Relaxed structures: Im-3m V(110) on R-3m HgIn(11-20)

9 cells of V(110) on 2 of HgIn(11-20), with [3-3-1] along [1-100]; the film is strained by −0.3% and −2.3% in the plane and +2.1% along its normal. The learned potential PET-MAD placed the film on the substrate, for up to three pairs of terminations. DFT then relaxed up to 6 Å on each side of the interface, with the rest of the substrate held and the rest of the film rigid, and the same atoms of each slab alone.

The interface (Hg14In14V54), relaxed in r2SCAN+rVV10:
82
Lattice="-2.7966 5.7083 0 -6.8356 -5.7083 0 0 0 38.4" pbc="T T F"
Hg -6.838 -5.699 7.5
Hg -4.819 0.009 7.5
In -5.819 -2.848 7.661
In -3.8 2.861 7.661
Hg -8.228 -2.845 9.37
Hg -3.412 -2.845 9.37
In -7.222 0.009 9.408
In -2.406 0.009 9.408
Hg -6.835 -5.706 11.19
In -5.821 -2.854 11.196
Hg -4.815 0.002 11.19
In -3.801 2.854 11.196
Hg -3.418 -2.854 12.952
In -7.224 0 12.952
In -2.408 0 12.952
Hg -1.398 2.854 12.952
Hg -4.737 0.026 15.015
Hg -9.425 0.123 14.968
In -6.782 -1.98 15.379
In -4.653 3.786 15.387
Hg -7.153 1.987 15.539
In -2.423 1.737 15.579
In -3.636 -1.291 17.793
In -7.932 -0.893 17.875
Hg -1.287 0.482 17.927
Hg -5.673 1.052 17.942
In -5.869 -3.388 17.989
Hg -3.47 3.042 18.029
V -6.725 -4.682 20.341
V -4.397 -2.698 20.307
V -2.17 -0.871 20.309
V -4.642 -0.181 20.31
V -7.126 0.475 20.309
V -2.349 1.717 20.339
V -2.494 4.275 20.338
V -6.897 -2.1 20.411
V -4.831 2.347 20.357
V -5.581 -3.683 22.443
V -8.04 -3.054 22.433
V -3.312 -1.776 22.438
V -5.764 -1.144 22.422
V -8.215 -0.505 22.45
V -1.036 0.114 22.439
V -3.484 0.76 22.408
V -5.944 1.395 22.441
V -3.658 3.299 22.44
V -2.175 -0.835 24.547
V -4.626 -0.193 24.54
V -2.342 1.703 24.544
V -6.727 -4.638 24.562
V -4.448 -2.73 24.558
V -6.9 -2.097 24.553
V -7.08 0.451 24.555
V -4.793 2.346 24.56
V -2.522 4.244 24.562
V -5.591 -3.684 26.73
V -8.042 -3.05 26.73
V -3.313 -1.781 26.73
V -5.764 -1.147 26.73
V -8.215 -0.513 26.73
V -1.034 0.122 26.73
V -3.485 0.756 26.73
V -5.937 1.39 26.73
V -3.658 3.293 26.73
V -6.732 -4.64 28.896
V -4.453 -2.738 28.896
V -6.904 -2.103 28.896
V -2.175 -0.835 28.896
V -4.626 -0.201 28.896
V -7.077 0.434 28.896
V -2.347 1.702 28.896
V -4.799 2.337 28.896
V -2.52 4.239 28.896
V -5.591 -3.693 30.906
V -8.042 -3.059 30.906
V -3.313 -1.791 30.906
V -5.764 -1.156 30.906
V -8.215 -0.522 30.906
V -1.034 0.112 30.906
V -3.485 0.746 30.906
V -5.936 1.381 30.906
V -3.658 3.283 30.906

The strained slab of Im-3m V(110) alone (V54), relaxed in r2SCAN+rVV10:
54
Lattice="-2.7966 5.7083 0 -6.8356 -5.7083 0 0 0 24" pbc="T T F"
V -6.717 -4.635 6.712
V -4.439 -2.732 6.712
V -6.89 -2.098 6.712
V -2.16 -0.829 6.712
V -4.611 -0.195 6.712
V -7.063 0.44 6.712
V -2.333 1.708 6.712
V -4.784 2.342 6.712
V -2.506 4.245 6.712
V -5.578 -3.683 8.755
V -8.029 -3.048 8.755
V -3.3 -1.78 8.755
V -5.751 -1.145 8.755
V -8.202 -0.511 8.755
V -1.021 0.123 8.755
V -3.472 0.757 8.755
V -5.924 1.391 8.755
V -3.645 3.294 8.755
V -6.718 -4.634 10.876
V -4.439 -2.731 10.876
V -6.89 -2.097 10.876
V -2.16 -0.828 10.876
V -4.612 -0.194 10.876
V -7.063 0.44 10.876
V -2.333 1.709 10.876
V -4.784 2.343 10.876
V -2.506 4.246 10.876
V -5.579 -3.684 13.064
V -8.03 -3.05 13.064
V -3.3 -1.781 13.064
V -5.751 -1.147 13.064
V -8.203 -0.513 13.064
V -1.022 0.122 13.064
V -3.473 0.756 13.064
V -5.924 1.39 13.064
V -3.646 3.293 13.064
V -6.719 -4.64 15.229
V -4.441 -2.737 15.229
V -6.892 -2.103 15.229
V -2.162 -0.835 15.229
V -4.613 -0.2 15.229
V -7.064 0.434 15.229
V -2.335 1.702 15.229
V -4.786 2.337 15.229
V -2.507 4.239 15.229
V -5.579 -3.693 17.24
V -8.03 -3.059 17.24
V -3.3 -1.79 17.24
V -5.751 -1.156 17.24
V -8.203 -0.522 17.24
V -1.022 0.112 17.24
V -3.473 0.747 17.24
V -5.924 1.381 17.24
V -3.646 3.284 17.24
